Relaxed structures: P63/mmc Nb2AlC(0001) on F-43m ZnS(110)

10 cells of Nb2AlC(0001) on 4 of ZnS(110), with [1-100] along [001]; the film is strained by +0.1% and −1.9% in the plane and +0.9% along its normal. The learned potential PET-MAD placed the film on the substrate, for up to three pairs of terminations. DFT then relaxed up to 6 Å on each side of the interface, with the rest of the substrate held and the rest of the film rigid, and the same atoms of each slab alone.

The interface (20 Al, 20 C, 40 Nb, 40 S and 40 Zn atoms), relaxed in r2SCAN+rVV10:
160
Lattice="0 5.3705 0 -15.19 0 0 0 0 44.8" pbc="T T F"
S -11.394 4.121 6.802
S -7.597 4.121 6.802
S -3.799 4.121 6.802
S -0.002 4.121 6.802
Zn -13.294 3.067 7.368
Zn -9.497 3.067 7.368
Zn -5.699 3.067 7.368
Zn -1.902 3.067 7.368
Zn -15.188 5.366 8.743
Zn -11.391 5.366 8.743
Zn -7.593 5.366 8.743
Zn -3.796 5.366 8.743
S -13.29 1.343 8.844
S -9.493 1.343 8.844
S -5.695 1.343 8.844
S -1.898 1.343 8.844
S -11.391 4.047 10.701
S -7.594 4.047 10.701
S -3.796 4.047 10.701
S 0.001 4.047 10.701
Zn -13.29 2.696 10.75
Zn -9.493 2.696 10.75
Zn -5.695 2.696 10.75
Zn -1.898 2.696 10.75
Zn -11.393 0 12.621
Zn -7.595 0 12.621
Zn -3.798 0 12.621
Zn 0 0 12.621
S -13.291 1.343 12.621
S -9.494 1.343 12.621
S -5.696 1.343 12.621
S -1.899 1.343 12.621
Zn -13.291 2.685 14.52
Zn -9.494 2.685 14.52
Zn -5.696 2.685 14.52
Zn -1.899 2.685 14.52
S -11.393 4.028 14.52
S -7.595 4.028 14.52
S -3.798 4.028 14.52
S 0 4.028 14.52
Zn -11.393 0 16.419
Zn -7.595 0 16.419
Zn -3.798 0 16.419
Zn 0 0 16.419
S -13.291 1.343 16.419
S -9.494 1.343 16.419
S -5.696 1.343 16.419
S -1.899 1.343 16.419
Zn -13.291 2.685 18.317
Zn -9.494 2.685 18.317
Zn -5.696 2.685 18.317
Zn -1.899 2.685 18.317
S -11.393 4.028 18.317
S -7.595 4.028 18.317
S -3.798 4.028 18.317
S 0 4.028 18.317
Zn -3.799 0.123 20.109
Zn -7.59 0.013 20.202
Zn -0.009 0.011 20.204
S -13.291 1.304 20.208
S -9.497 1.308 20.211
Zn -11.393 5.363 20.204
S -5.717 1.401 20.265
S -1.882 1.401 20.265
S -11.397 3.888 21.985
S -15.132 3.982 22.046
S -7.66 3.988 22.047
S -3.801 4.228 22.001
Zn -5.651 2.826 22.122
Zn -1.953 2.824 22.124
Zn -13.291 2.541 22.167
Zn -9.501 2.545 22.171
Zn -3.805 5.14 24.11
Zn -11.405 4.361 24.176
Zn -15.107 4.697 24.201
Zn -7.666 4.718 24.198
S -13.154 1.627 24.357
S -9.651 1.63 24.358
S -5.497 2.324 24.411
S -2.122 2.323 24.412
Nb -11.405 0.723 26.15
Nb -3.811 3.281 26.165
Nb -5.349 0.647 26.271
Nb -2.274 0.647 26.274
Nb -14.42 0.662 26.336
Nb -8.392 0.66 26.337
Nb -12.962 3.282 26.271
Nb -9.85 3.282 26.273
Nb -6.79 3.323 26.342
Nb -0.833 3.325 26.343
C -11.406 2.451 27.503
C -12.925 5.126 27.486
C -9.889 5.125 27.488
C -3.812 5.093 27.484
C -14.459 2.441 27.554
C -8.354 2.439 27.554
C -5.307 2.397 27.551
C -2.316 2.398 27.551
C -6.849 5.107 27.552
C -0.773 5.109 27.552
Nb -11.407 4.238 28.738
Nb -12.904 1.536 28.79
Nb -9.908 1.535 28.79
Nb -6.855 1.513 28.808
Nb -3.812 1.504 28.777
Nb -0.767 1.514 28.808
Nb -14.433 4.216 28.794
Nb -8.38 4.215 28.794
Nb -5.314 4.199 28.789
Nb -2.309 4.199 28.79
Al -14.444 0.613 31.038
Al -11.406 0.613 31.038
Al -8.368 0.613 31.038
Al -5.33 0.613 31.038
Al -2.292 0.613 31.038
Al -12.925 3.299 31.038
Al -9.887 3.299 31.038
Al -6.849 3.299 31.038
Al -3.811 3.299 31.038
Al -0.773 3.299 31.038
Nb -12.925 1.514 33.285
Nb -9.887 1.514 33.285
Nb -6.849 1.514 33.285
Nb -3.812 1.514 33.285
Nb -0.773 1.514 33.285
Nb -14.444 4.2 33.285
Nb -11.406 4.2 33.285
Nb -8.368 4.2 33.285
Nb -5.33 4.2 33.285
Nb -2.292 4.2 33.285
C -14.446 2.414 34.55
C -11.408 2.414 34.55
C -8.37 2.414 34.55
C -5.332 2.414 34.55
C -2.294 2.414 34.55
C -12.927 5.099 34.55
C -9.889 5.099 34.55
C -6.851 5.099 34.55
C -3.813 5.099 34.55
C -0.775 5.099 34.55
Nb -14.446 0.626 35.797
Nb -11.408 0.626 35.797
Nb -8.37 0.626 35.797
Nb -5.332 0.626 35.797
Nb -2.294 0.626 35.797
Nb -12.927 3.311 35.797
Nb -9.889 3.311 35.797
Nb -6.851 3.311 35.797
Nb -3.813 3.311 35.797
Nb -0.775 3.311 35.797
Al -12.923 1.529 38.03
Al -9.885 1.529 38.03
Al -6.847 1.529 38.03
Al -3.809 1.529 38.03
Al -0.771 1.529 38.03
Al -14.442 4.214 38.03
Al -11.404 4.214 38.03
Al -8.366 4.214 38.03
Al -5.328 4.214 38.03
Al -2.29 4.214 38.03

The strained slab of P63/mmc Nb2AlC(0001) alone (20 Al, 20 C and 40 Nb atoms), relaxed in r2SCAN+rVV10:
80
Lattice="0 5.3705 0 -15.19 0 0 0 0 25.6" pbc="T T F"
Nb -14.449 0.666 6.923
Nb -11.411 0.666 6.923
Nb -8.373 0.666 6.923
Nb -5.335 0.666 6.923
Nb -2.297 0.666 6.923
Nb -12.93 3.352 6.923
Nb -9.892 3.352 6.923
Nb -6.854 3.352 6.923
Nb -3.816 3.352 6.923
Nb -0.778 3.352 6.923
C -14.449 2.453 8.125
C -11.411 2.453 8.124
C -8.373 2.453 8.125
C -5.335 2.453 8.125
C -2.297 2.453 8.125
C -12.93 5.138 8.125
C -9.892 5.138 8.125
C -6.854 5.138 8.125
C -3.816 5.138 8.125
C -0.778 5.138 8.125
Nb -12.93 1.556 9.397
Nb -9.892 1.556 9.397
Nb -6.854 1.556 9.397
Nb -3.816 1.556 9.397
Nb -0.778 1.556 9.397
Nb -14.449 4.241 9.397
Nb -11.411 4.241 9.397
Nb -8.373 4.241 9.397
Nb -5.335 4.241 9.397
Nb -2.297 4.241 9.397
Al -14.449 0.646 11.658
Al -11.411 0.646 11.658
Al -8.373 0.646 11.658
Al -5.335 0.646 11.658
Al -2.297 0.646 11.658
Al -12.93 3.331 11.658
Al -9.892 3.331 11.658
Al -6.854 3.331 11.658
Al -3.816 3.331 11.658
Al -0.778 3.331 11.658
Nb -12.93 1.547 13.904
Nb -9.892 1.547 13.904
Nb -6.854 1.547 13.904
Nb -3.816 1.547 13.904
Nb -0.778 1.547 13.904
Nb -14.449 4.232 13.904
Nb -11.411 4.232 13.904
Nb -8.373 4.232 13.904
Nb -5.335 4.232 13.904
Nb -2.297 4.232 13.904
C -14.45 2.446 15.169
C -11.412 2.446 15.169
C -8.374 2.446 15.169
C -5.336 2.446 15.169
C -2.298 2.446 15.169
C -12.931 5.131 15.169
C -9.893 5.131 15.169
C -6.855 5.131 15.169
C -3.817 5.131 15.169
C -0.779 5.131 15.169
Nb -14.45 0.658 16.416
Nb -11.412 0.658 16.416
Nb -8.374 0.658 16.416
Nb -5.336 0.658 16.416
Nb -2.298 0.658 16.416
Nb -12.931 3.343 16.416
Nb -9.893 3.343 16.416
Nb -6.855 3.343 16.416
Nb -3.817 3.343 16.416
Nb -0.779 3.343 16.416
Al -12.927 1.561 18.649
Al -9.889 1.561 18.649
Al -6.851 1.561 18.649
Al -3.813 1.561 18.649
Al -0.775 1.561 18.649
Al -14.446 4.246 18.649
Al -11.408 4.246 18.649
Al -8.37 4.246 18.649
Al -5.332 4.246 18.649
Al -2.294 4.246 18.649
